Relaxed structures: Pnma SrGd2O4(001) on Fd-3m Ge(111)

2 cells of SrGd2O4(001) on 5 of Ge(111), with [010] along [1-21]; the film is strained by +0.4% and −0.5% in the plane and +0.2% along its normal. The learned potential PET-MAD placed the film on the substrate, for up to three pairs of terminations. DFT then relaxed up to 6 Å on each side of the interface, with the rest of the substrate held and the rest of the film rigid, and the same atoms of each slab alone.

The interface (32 Gd, 70 Ge, 5 H, 64 O and 16 Sr atoms), relaxed in r2SCAN+rVV10:
187
Lattice="0 6.9296 0 -10.002 -3.4648 0 0 0 60.48" pbc="T T F"
H -7.991 -2.309 6.946
H -9.992 1.156 6.946
H -5.991 1.156 6.946
H -1.99 1.156 6.946
H -3.99 4.621 6.946
Ge -7.993 -2.308 8.488
Ge -9.993 1.157 8.488
Ge -5.992 1.157 8.488
Ge -1.992 1.157 8.488
Ge -3.992 4.622 8.488
Ge -9.994 -1.153 9.267
Ge -5.993 -1.153 9.267
Ge -7.994 2.312 9.267
Ge -3.993 2.312 9.267
Ge -1.992 5.776 9.267
Ge -9.995 -1.154 11.712
Ge -5.994 -1.154 11.712
Ge -7.994 2.31 11.712
Ge -3.993 2.311 11.712
Ge -1.993 5.775 11.712
Ge -7.995 0 12.534
Ge -3.994 0 12.534
Ge -9.995 3.465 12.534
Ge -5.994 3.465 12.534
Ge -1.993 3.465 12.534
Ge -8.002 0 14.983
Ge -4.001 0 14.983
Ge 0 0 14.983
Ge -6.001 3.465 14.983
Ge -2 3.465 14.983
Ge -8.002 -2.31 15.8
Ge -6.001 1.155 15.8
Ge -2 1.155 15.8
Ge -4.001 4.62 15.8
Ge 0 4.62 15.8
Ge -8.002 -2.31 18.25
Ge -6.001 1.155 18.25
Ge -2 1.155 18.25
Ge -4.001 4.62 18.25
Ge 0 4.62 18.25
Ge -6.001 -1.155 19.067
Ge -8.002 2.31 19.067
Ge -4.001 2.31 19.067
Ge 0 2.31 19.067
Ge -2 5.775 19.067
Ge -6.001 -1.155 21.517
Ge -8.002 2.31 21.517
Ge -4.001 2.31 21.517
Ge 0 2.31 21.517
Ge -2 5.775 21.517
Ge -8.002 0 22.333
Ge -4.001 0 22.333
Ge 0 0 22.333
Ge -6.001 3.465 22.333
Ge -2 3.465 22.333
Ge -7.989 0.03 24.818
Ge -4.021 0.002 24.775
Ge -6.001 3.446 24.767
Ge -9.979 3.457 24.764
Ge -1.983 3.47 24.783
Ge -1.995 1.13 25.533
Ge -7.989 -2.308 25.563
Ge -4.011 4.608 25.565
Ge -5.982 1.169 25.701
Ge -0.013 4.637 25.67
Ge -1.869 1.178 27.948
Ge -7.933 -2.329 27.985
Ge -4.132 4.652 27.995
Ge -6.008 1.136 28.189
Ge -9.953 1.154 28.153
Ge -3.851 2.329 28.79
Ge -2.146 5.795 28.804
Ge -9.901 -1.211 28.897
Ge -6.051 -1.183 29.064
Ge -7.99 2.374 29.075
O -3.311 2.426 30.557
O -2.511 5.889 30.642
Sr -0.246 5.897 31.613
Sr -0.332 2.425 31.873
Gd -6.981 -1.055 32.034
O -5.684 0.678 32.006
Gd -3.534 0.67 32.007
Gd -3.544 4.172 32.001
Gd -6.957 2.412 32.063
O -5.685 4.146 32.166
O -8.611 -2.76 32.372
O -8.613 0.664 32.366
O -1.484 0.672 33.127
O -1.507 4.171 33.117
O -3.928 -1.032 33.544
O -3.892 2.404 33.515
O -7.068 -1.04 34.293
O -7.078 2.405 34.296
Gd -8.599 -2.784 34.687
Gd -8.598 0.685 34.687
Gd -2.013 5.883 34.715
Gd -2.049 2.416 34.766
Sr -5.282 0.678 35.025
Sr -5.287 4.159 34.988
O -9.903 -1.05 35.475
O -9.893 2.417 35.507
O -2.63 0.676 35.962
O -2.631 4.158 35.96
O -7.681 0.684 36.726
O -7.681 4.149 36.726
O -4.934 -1.062 37.167
O -4.934 2.403 37.167
Sr -0.292 0.696 37.526
Sr -0.292 4.16 37.526
Gd -7.055 -1.054 37.98
Gd -3.604 0.635 37.993
Gd -7.055 2.41 37.98
Gd -3.604 4.1 37.993
O -2.087 2.432 38.378
O -2.087 5.897 38.378
O -9.082 -1.095 39.106
O -9.082 2.369 39.106
O -6.526 0.719 39.553
O -6.526 4.184 39.553
O -3.519 0.654 40.28
O -3.519 4.119 40.28
Gd -8.551 -2.79 40.678
Gd -8.551 0.674 40.678
Gd -2 2.448 40.666
Gd -2 5.912 40.666
Sr -5.313 -1.07 41.133
Sr -5.313 2.395 41.133
O -0.671 0.682 41.49
O -0.671 4.147 41.49
O -7.927 -1.063 41.934
O -7.927 2.402 41.934
O -2.927 2.403 42.73
O -2.927 5.868 42.73
O -5.672 0.683 43.176
O -5.672 4.148 43.176
Sr -0.311 2.394 43.531
Sr -0.311 5.859 43.531
Gd -7.001 -1.015 43.998
Gd -3.55 0.675 43.986
Gd -7.001 2.45 43.998
Gd -3.55 4.139 43.986
O -8.52 -2.81 44.385
O -8.52 0.655 44.385
O -1.525 0.719 45.111
O -1.525 4.183 45.111
O -4.078 -1.098 45.558
O -4.078 2.367 45.558
O -7.087 -1.032 46.286
O -7.087 2.432 46.286
Gd -8.604 -2.826 46.672
Gd -8.604 0.639 46.672
Gd -2.053 2.411 46.682
Gd -2.053 5.875 46.682
Sr -5.291 0.691 47.139
Sr -5.291 4.156 47.139
O -9.935 -1.061 47.498
O -9.935 2.404 47.498
O -2.683 0.684 47.937
O -2.683 4.149 47.937
O -7.681 0.684 48.737
O -7.681 4.149 48.737
O -4.883 -1.049 49.162
O -4.883 2.415 49.162
Sr -0.22 0.691 49.586
Sr -0.22 4.155 49.586
Gd -7.045 -1.048 49.938
Gd -7.045 2.416 49.938
Gd -3.623 0.68 49.982
Gd -3.623 4.145 49.982
O -2.089 2.417 50.362
O -2.089 5.882 50.362
O -9.01 -1.047 51.023
O -9.01 2.417 51.023
O -6.334 0.684 51.378
O -6.334 4.149 51.378
O -3.469 0.682 52.402
O -3.469 4.147 52.402
Gd -1.786 2.42 52.493
Gd -1.786 5.885 52.493
Gd -8.424 -2.779 52.703
Gd -8.424 0.686 52.703
Sr -5.312 -1.05 52.868
Sr -5.312 2.415 52.868
O -0.614 0.687 53.012
O -0.614 4.152 53.012
O -7.508 -1.047 53.626
O -7.508 2.418 53.626

The strained slab of Pnma SrGd2O4(001) alone (32 Gd, 64 O and 16 Sr atoms), relaxed in r2SCAN+rVV10:
112
Lattice="0 6.9296 0 -10.002 -3.4648 0 0 0 35.84" pbc="T T F"
O -2.412 2.414 6.557
O -2.412 5.879 6.557
O -5.551 0.682 7.061
O -5.551 4.147 7.061
Sr -0.236 2.414 7.329
Sr -0.236 5.878 7.329
Gd -3.374 0.681 7.476
Gd -3.374 4.146 7.477
Gd -6.708 -1.05 7.689
Gd -6.708 2.414 7.689
O -8.411 -2.783 7.786
O -8.411 0.681 7.786
O -1.246 0.681 8.836
O -1.246 4.146 8.836
O -4.002 -1.05 9.165
O -4.002 2.414 9.165
O -7.017 -1.051 9.853
O -7.017 2.414 9.853
Gd -8.6 -2.784 10.22
Gd -8.6 0.681 10.22
Gd -2.006 2.414 10.286
Gd -2.006 5.879 10.286
Sr -5.206 0.685 10.679
Sr -5.206 4.15 10.679
O -9.845 -1.051 11.079
O -9.845 2.414 11.079
O -2.6 0.681 11.537
O -2.6 4.146 11.537
O -7.651 0.681 12.29
O -7.651 4.146 12.29
O -4.904 -1.065 12.731
O -4.904 2.4 12.731
Sr -0.261 0.693 13.09
Sr -0.261 4.157 13.09
Gd -7.024 -1.057 13.545
Gd -7.024 2.407 13.545
Gd -3.574 0.632 13.557
Gd -3.574 4.097 13.557
O -2.056 2.429 13.942
O -2.056 5.894 13.942
O -9.051 -1.098 14.67
O -9.051 2.366 14.67
O -6.495 0.717 15.118
O -6.495 4.181 15.118
O -3.488 0.651 15.844
O -3.488 4.116 15.844
Gd -8.52 -2.793 16.242
Gd -8.52 0.672 16.242
Gd -1.969 2.445 16.231
Gd -1.969 5.909 16.231
Sr -5.282 -1.073 16.697
Sr -5.282 2.392 16.697
O -0.64 0.679 17.054
O -0.64 4.144 17.054
O -7.896 -1.066 17.498
O -7.896 2.399 17.498
O -2.896 2.4 18.294
O -2.896 5.865 18.294
O -5.641 0.68 18.74
O -5.641 4.145 18.74
Sr -0.28 2.391 19.095
Sr -0.28 5.856 19.095
Gd -6.97 -1.018 19.563
Gd -3.519 0.672 19.551
Gd -6.97 2.447 19.563
Gd -3.519 4.136 19.551
O -8.489 -2.813 19.949
O -8.489 0.652 19.949
O -1.494 0.716 20.675
O -1.494 4.181 20.675
O -4.048 -1.101 21.122
O -4.048 2.364 21.122
O -7.056 -1.035 21.85
O -7.056 2.429 21.85
Gd -8.573 -2.829 22.236
Gd -8.573 0.636 22.236
Gd -2.022 2.408 22.247
Gd -2.022 5.872 22.247
Sr -5.26 0.688 22.704
Sr -5.26 4.153 22.704
O -9.904 -1.064 23.062
O -9.904 2.401 23.062
O -2.652 0.681 23.501
O -2.652 4.146 23.501
O -7.651 0.681 24.301
O -7.651 4.146 24.301
O -4.852 -1.052 24.726
O -4.852 2.412 24.726
Sr -0.189 0.688 25.15
Sr -0.189 4.153 25.15
Gd -7.015 -1.051 25.502
Gd -3.592 0.677 25.546
Gd -7.015 2.413 25.502
Gd -3.592 4.142 25.546
O -2.059 2.414 25.926
O -2.059 5.879 25.926
O -8.979 -1.05 26.587
O -8.979 2.414 26.587
O -6.304 0.681 26.942
O -6.304 4.146 26.942
O -3.438 0.679 27.966
O -3.438 4.144 27.966
Gd -1.755 2.417 28.058
Gd -1.755 5.882 28.058
Gd -8.393 -2.782 28.267
Gd -8.393 0.683 28.267
Sr -5.281 -1.053 28.432
Sr -5.281 2.412 28.432
O -0.584 0.684 28.576
O -0.584 4.149 28.576
O -7.477 -1.05 29.19
O -7.477 2.415 29.19
